Relaxed structures: Pna21 LiB3O5(100) on Pm-3m LaAlO3(110)

1 cell of LiB3O5(100) on 2 of LaAlO3(110), with [001] along [1-10]; the film is strained by +3.3% and +3.0% in the plane and −2.8% along its normal. The learned potential PET-MAD placed the film on the substrate, for up to three pairs of terminations. DFT then relaxed up to 6 Å on each side of the interface, with the rest of the substrate held and the rest of the film rigid, and the same atoms of each slab alone.

The interface (14 Al, 30 B, 14 La, 10 Li and 92 O atoms), relaxed in r2SCAN+rVV10:
160
Lattice="0 5.3384 0 -7.5497 0 0 0 0 53.76" pbc="T T F"
O -5.662 4.324 7.442
O -1.887 4.324 7.442
O -7.549 2.528 8.342
O -3.774 2.528 8.342
La -3.774 5.275 8.406
La 0.001 5.275 8.406
Al -5.661 2.824 8.515
Al -1.886 2.824 8.515
O -5.661 1.278 9.65
O -1.886 1.278 9.65
O -5.662 3.895 9.968
O -1.887 3.895 9.968
Al -5.661 0.003 11.125
O -3.775 0.019 11.126
Al -1.887 0.003 11.125
O 0 0.019 11.126
La -3.777 2.647 11.151
La -0.002 2.647 11.151
O -5.662 1.38 12.419
O -1.887 1.38 12.419
O -5.66 4.064 12.534
O -1.885 4.064 12.534
La -3.775 0 13.802
La 0 0 13.802
Al -5.662 2.669 13.802
O -3.775 2.669 13.802
Al -1.887 2.669 13.802
O 0 2.669 13.802
O -5.662 1.335 15.136
O -1.887 1.335 15.136
O -5.662 4.004 15.136
O -1.887 4.004 15.136
Al -5.662 0 16.471
O -3.775 0 16.471
Al -1.887 0 16.471
O 0 0 16.471
La -3.775 2.669 16.471
La 0 2.669 16.471
O -5.662 1.335 17.806
O -1.887 1.335 17.806
O -5.662 4.004 17.806
O -1.887 4.004 17.806
La -3.775 0 19.14
La 0 0 19.14
Al -5.662 2.669 19.14
O -3.775 2.669 19.14
Al -1.887 2.669 19.14
O 0 2.669 19.14
O -5.608 4.043 20.445
O -1.939 4.061 20.416
O -5.73 1.368 20.534
O -1.822 1.379 20.536
O -3.772 0.18 21.814
La -3.761 2.663 21.762
La -0.024 2.667 21.813
O 0.001 5.192 21.832
Al -5.669 5.337 21.835
Al -1.882 5.322 21.828
O -2.071 3.884 23.004
O -5.445 3.977 23.07
O -5.836 1.222 23.331
O -1.732 1.192 23.318
O -7.534 2.961 24.247
Al -5.645 2.732 24.32
O -3.777 2.341 24.405
Al -1.897 2.716 24.47
La -3.728 5.287 24.5
La -0.093 5.305 24.639
O -2.043 4.197 25.574
O -5.434 3.79 25.78
O -1.522 1.648 26.066
O -6.755 1.933 26.515
B -0.519 2.198 26.805
B -5.713 2.972 26.937
Li -2.785 3.064 27.092
O -4.578 2.145 27.454
O -0.859 3.06 27.863
O -6.176 3.836 27.982
B -7.435 3.881 28.437
B -4.908 1.259 28.458
O -3.951 0.307 28.83
O -6.109 1.242 29.079
O -0.194 4.795 29.413
Li -2.006 0.185 29.61
B -4.335 4.598 29.686
O -3.351 3.646 29.76
B -6.594 0.247 30.006
O -5.492 4.649 30.423
O -1.706 1.974 30.532
B -2.811 2.935 30.908
O -7.137 0.952 31.19
B -0.517 1.968 31.209
O -3.895 2.163 31.555
Li -5.629 3.189 31.815
O -2.318 3.962 31.821
O -0.136 3.037 32.028
B -1.118 3.952 32.429
B -3.585 1.317 32.576
O -4.575 0.422 32.997
Li -6.623 0.497 33.184
O -2.372 1.27 33.157
O -0.816 4.793 33.467
O -5.115 3.649 33.772
B -4.194 4.674 33.786
B -1.898 0.261 34.086
O -6.791 1.997 34.537
O -3.017 4.668 34.481
B -5.675 2.93 34.936
B -0.417 2.005 35.234
O -1.337 0.98 35.25
O -4.591 2.124 35.549
Li -2.848 3.171 35.834
O -6.147 3.939 35.865
O -0.803 3.091 36.023
B -7.361 3.984 36.444
B -4.893 1.283 36.588
O -3.91 0.369 36.992
Li -1.853 0.522 37.205
O -6.093 1.29 37.195
O -0.107 4.828 37.48
O -3.341 3.618 37.789
B -4.272 4.638 37.807
B -6.556 0.268 38.12
O -5.44 4.665 38.52
O -1.666 1.995 38.576
B -2.782 2.937 38.972
O -7.114 0.95 39.303
B -0.496 1.968 39.286
O -3.882 2.161 39.614
Li -5.629 3.189 39.889
O -2.318 3.962 39.895
O -0.136 3.037 40.102
B -1.118 3.952 40.503
B -3.585 1.317 40.65
O -4.575 0.422 41.071
O -2.372 1.27 41.231
Li -6.623 0.497 41.258
O -0.816 4.793 41.541
O -5.135 3.653 41.822
B -4.2 4.672 41.861
B -1.905 0.253 42.156
O -3.031 4.681 42.568
O -6.798 2.024 42.654
B -5.742 3.043 43.01
O -1.329 0.921 43.334
B -0.423 1.955 43.356
O -4.661 2.421 43.794
O -6.325 4.113 43.795
Li -2.865 3.275 44.136
O -0.817 2.986 44.223
B -7.437 3.955 44.532
B -4.883 1.643 44.874
Li -1.896 0.297 45.216
O -6.173 1.347 45.302
O -3.821 1.013 45.46
O -0.057 4.82 45.604
O -3.037 4.184 45.749
B -6.352 0.083 45.81
B -4.028 5.003 45.916
O -5.333 4.712 46.356

The strained slab of Pna21 LiB3O5(100) alone (30 B, 10 Li and 50 O atoms), relaxed in r2SCAN+rVV10:
90
Lattice="0 5.3384 0 -7.5497 0 0 0 0 33.6" pbc="T T F"
O -6.934 2.023 6.995
B -0.689 2.321 7.426
B -5.916 2.747 7.524
O -1.688 1.505 7.582
O -4.663 2.148 7.736
O -0.897 3.676 7.869
O -6.093 4.02 8.011
Li -2.82 2.979 8.095
B -7.382 4.31 8.445
B -4.825 1.286 8.809
O -3.893 0.314 9.106
Li -1.842 0.605 9.208
O -0.046 5.082 9.532
O -5.935 1.438 9.553
O -3.368 3.588 9.988
B -4.281 4.617 9.971
B -6.516 0.357 10.326
O -5.454 4.679 10.678
O -1.676 2.005 10.767
B -2.788 2.937 11.175
O -7.133 0.944 11.516
B -0.514 1.968 11.487
O -3.878 2.168 11.82
Li -5.626 3.194 12.079
O -2.315 3.966 12.085
O -0.133 3.042 12.292
B -1.115 3.957 12.693
B -3.582 1.322 12.84
O -4.572 0.427 13.261
Li -6.62 0.502 13.448
O -2.369 1.274 13.421
O -0.813 4.798 13.731
O -5.111 3.654 14.035
B -4.19 4.679 14.05
B -1.895 0.266 14.35
O -3.014 4.673 14.745
O -6.788 2.002 14.801
B -5.671 2.935 15.199
O -1.334 0.985 15.514
B -0.414 2.01 15.498
O -4.587 2.128 15.813
Li -2.845 3.176 16.098
O -6.143 3.944 16.128
O -0.8 3.096 16.287
B -7.357 3.989 16.707
B -4.889 1.288 16.852
O -3.906 0.374 17.255
Li -1.849 0.526 17.469
O -6.09 1.295 17.458
O -0.103 4.833 17.744
O -3.338 3.623 18.053
B -4.268 4.643 18.071
B -6.553 0.272 18.383
O -1.662 2 18.84
O -5.436 4.67 18.783
B -2.779 2.942 19.235
O -7.11 0.954 19.566
B -0.493 1.972 19.55
O -3.879 2.166 19.878
Li -5.626 3.194 20.153
O -2.315 3.966 20.159
O -0.133 3.042 20.366
B -1.115 3.957 20.767
B -3.582 1.322 20.914
O -4.572 0.427 21.335
Li -6.62 0.502 21.522
O -2.369 1.274 21.495
O -0.813 4.798 21.805
O -5.131 3.658 22.085
B -4.196 4.677 22.124
B -1.901 0.258 22.42
O -3.028 4.685 22.832
O -6.795 2.029 22.918
B -5.739 3.048 23.274
O -1.325 0.926 23.598
B -0.419 1.959 23.619
O -4.657 2.426 24.058
O -6.321 4.118 24.059
Li -2.862 3.28 24.399
O -0.813 2.991 24.487
B -7.433 3.96 24.795
B -4.88 1.648 25.137
Li -1.893 0.302 25.48
O -6.169 1.352 25.565
O -3.817 1.018 25.724
O -0.053 4.824 25.868
O -3.034 4.188 26.013
B -6.348 0.088 26.073
B -4.025 5.008 26.18
O -5.33 4.717 26.62

The interface (14 Al, 30 B, 14 La, 10 Li and 92 O atoms), relaxed in r2SCAN+rVV10:
160
Lattice="0 5.3384 0 -7.5497 0 0 0 0 56" pbc="T T F"
O -5.662 4.324 7.502
O -1.887 4.324 7.502
O -7.549 2.528 8.402
O -3.774 2.528 8.402
La -3.774 5.275 8.466
La 0.001 5.275 8.466
Al -5.661 2.824 8.575
Al -1.886 2.824 8.575
O -5.661 1.278 9.71
O -1.886 1.278 9.71
O -5.662 3.895 10.028
O -1.887 3.895 10.028
Al -5.661 0.003 11.185
O -3.775 0.019 11.186
Al -1.887 0.003 11.185
O 0 0.019 11.186
La -3.777 2.647 11.212
La -0.002 2.647 11.212
O -5.662 1.38 12.48
O -1.887 1.38 12.48
O -5.66 4.064 12.594
O -1.885 4.064 12.594
La -3.775 0 13.862
La 0 0 13.862
Al -5.662 2.669 13.862
O -3.775 2.669 13.862
Al -1.887 2.669 13.862
O 0 2.669 13.862
O -5.662 1.335 15.197
O -1.887 1.335 15.197
O -5.662 4.004 15.197
O -1.887 4.004 15.197
Al -5.662 0 16.531
O -3.775 0 16.531
Al -1.887 0 16.531
O 0 0 16.531
La -3.775 2.669 16.531
La 0 2.669 16.531
O -5.662 1.335 17.866
O -1.887 1.335 17.866
O -5.662 4.004 17.866
O -1.887 4.004 17.866
La -3.775 0 19.2
La 0 0 19.2
Al -5.662 2.669 19.2
O -3.775 2.669 19.2
Al -1.887 2.669 19.2
O 0 2.669 19.2
O -1.884 4.097 20.448
O -5.665 4.025 20.519
O -5.665 1.353 20.565
O -1.883 1.411 20.617
O -7.543 0.017 21.897
O -3.78 0.02 21.888
Al -1.895 0.006 21.877
La -3.792 2.648 21.872
La -7.528 2.662 21.867
Al -5.653 5.336 21.891
O -1.896 3.885 22.998
O -5.657 3.935 23.155
O -5.662 1.309 23.298
O -1.889 1.227 23.388
Al -1.902 2.844 24.443
La -7.517 5.337 24.541
O -3.717 2.583 24.572
O -0.086 2.604 24.62
Al -5.599 2.712 24.59
La -3.794 5.269 24.65
O -1.855 4.313 25.586
O -5.696 4.138 25.729
O -5.853 1.468 26.009
Li -7.225 3.042 26.5
B -5.605 0.783 27.109
O -4.331 0.819 27.719
O -6.612 0.113 27.8
O -7.006 3.227 28.481
B -6.224 4.337 28.475
B -4.165 0.138 28.882
O -1.156 1.66 29.218
O -4.981 4.377 29.171
B -0.062 2.554 29.625
O -3.257 0.576 29.819
B -2.338 1.658 29.826
O -6.524 1.773 30.304
Li -4.834 2.883 30.549
O -2.77 2.724 30.63
O -0.534 3.575 30.57
B -1.766 3.598 31.106
B -6.86 0.918 31.306
O -5.877 0.003 31.716
O -0.525 0.904 31.896
Li -3.82 0.11 31.953
O -2.09 4.434 32.146
O -5.335 3.229 32.473
B -6.265 4.249 32.491
B -1 5.217 32.804
O -7.433 4.276 33.204
O -3.659 1.606 33.261
B -4.776 2.548 33.656
O -1.557 0.56 33.987
B -2.49 1.578 33.971
O -5.876 1.771 34.298
Li -0.073 2.8 34.573
O -4.312 3.572 34.579
O -2.13 2.648 34.786
B -3.112 3.563 35.187
B -5.579 0.927 35.334
O -6.569 0.032 35.755
Li -1.067 0.108 35.943
O -4.366 0.88 35.915
O -2.81 4.403 36.225
O -7.108 3.26 36.53
B -6.187 4.285 36.544
B -3.892 5.21 36.845
O -5.011 4.278 37.24
O -1.235 1.607 37.296
B -0.118 2.541 37.694
O -3.331 0.591 38.008
B -2.411 1.615 37.993
O -6.584 1.734 38.308
Li -4.841 2.781 38.593
O -0.591 3.55 38.623
O -2.797 2.702 38.782
B -1.805 3.595 39.202
B -6.886 0.893 39.346
O -5.904 5.318 39.75
Li -3.846 0.132 39.964
O -0.537 0.901 39.953
O -2.1 4.439 40.238
O -5.335 3.229 40.547
B -6.265 4.249 40.565
B -1 5.217 40.878
O -3.659 1.606 41.335
O -7.433 4.276 41.278
B -4.776 2.548 41.73
B -2.49 1.578 42.045
O -1.557 0.56 42.061
O -5.856 1.77 42.4
Li -0.04 2.782 42.598
O -4.289 3.571 42.635
O -2.094 2.669 42.812
B -3.082 3.571 43.232
B -5.534 0.939 43.44
O -6.553 0.095 43.929
Li -1.072 0.226 43.963
O -4.302 0.892 43.973
O -2.754 4.414 44.247
O -7.091 3.297 44.699
B -6.142 4.349 44.712
B -3.835 5.207 44.911
O -1.253 1.756 45.346
O -4.95 4.311 45.305
B -0.501 2.914 45.621
O -3.23 0.505 46.072
B -2.279 1.441 46.256
O -0.736 3.667 46.708
O -2.315 2.07 47.471
B -1.783 3.392 47.653
Li -3.092 0.397 48.209
O -2.237 4.241 48.497

The strained slab of Pna21 LiB3O5(100) alone (30 B, 10 Li and 50 O atoms), relaxed in r2SCAN+rVV10:
90
Lattice="0 5.3384 0 -7.5497 0 0 0 0 35.84" pbc="T T F"
O -5.965 1.642 6.688
Li -6.859 3.129 6.953
B -5.542 0.793 7.547
O -6.108 4.819 7.729
O -4.494 1.048 8.499
B -6.054 4.162 8.927
O -7 3.217 9.107
B -4.259 0.277 9.571
O -5.016 4.457 9.834
O -1.158 1.678 9.88
B -0.048 2.578 10.269
O -3.289 0.644 10.49
B -2.347 1.705 10.482
O -6.513 1.787 10.936
Li -4.83 2.943 11.208
O -0.512 3.605 11.21
O -2.761 2.791 11.268
B -1.745 3.644 11.746
B -6.844 0.946 11.953
O -5.857 0.042 12.374
O -0.504 0.944 12.55
Li -3.799 0.158 12.592
O -2.066 4.478 12.789
O -5.319 3.267 13.125
B -6.249 4.287 13.143
B -0.984 5.255 13.456
O -3.643 1.644 13.912
O -7.417 4.314 13.855
B -4.76 2.587 14.307
O -1.541 0.599 14.638
B -2.473 1.617 14.622
O -5.859 1.81 14.95
Li -0.057 2.839 15.225
O -4.295 3.611 15.231
O -2.114 2.686 15.438
B -3.095 3.602 15.839
B -5.563 0.966 15.986
O -6.553 0.071 16.407
Li -1.051 0.146 16.594
O -4.349 0.919 16.567
O -2.793 4.442 16.877
O -7.092 3.299 17.181
B -6.171 4.323 17.196
B -3.876 5.248 17.496
O -1.219 1.646 17.947
O -4.995 4.317 17.891
B -0.102 2.579 18.345
B -2.394 1.654 18.644
O -3.314 0.63 18.66
O -6.568 1.773 18.959
Li -4.825 2.82 19.244
O -0.574 3.589 19.274
O -2.78 2.74 19.433
B -1.788 3.633 19.853
B -6.87 0.932 19.997
O -5.887 0.018 20.401
Li -3.83 0.171 20.615
O -0.521 0.939 20.604
O -2.084 4.477 20.89
O -5.319 3.267 21.199
B -6.249 4.287 21.217
B -0.984 5.255 21.529
O -7.417 4.314 21.929
O -3.643 1.644 21.986
B -4.76 2.587 22.381
O -1.541 0.599 22.712
B -2.473 1.617 22.696
O -5.839 1.809 23.051
Li -0.023 2.82 23.25
O -4.273 3.609 23.286
O -2.078 2.708 23.463
B -3.066 3.61 23.884
B -5.517 0.978 24.092
O -6.536 0.134 24.581
Li -1.056 0.265 24.615
O -4.285 0.931 24.624
O -2.738 4.452 24.899
O -7.075 3.336 25.351
B -6.125 4.388 25.363
B -3.819 5.245 25.563
O -1.237 1.795 25.997
O -4.934 4.349 25.956
B -0.485 2.953 26.273
O -3.213 0.543 26.723
B -2.263 1.48 26.907
O -0.719 3.706 27.36
O -2.299 2.109 28.123
B -1.767 3.431 28.305
Li -3.076 0.436 28.861
O -2.221 4.279 29.149
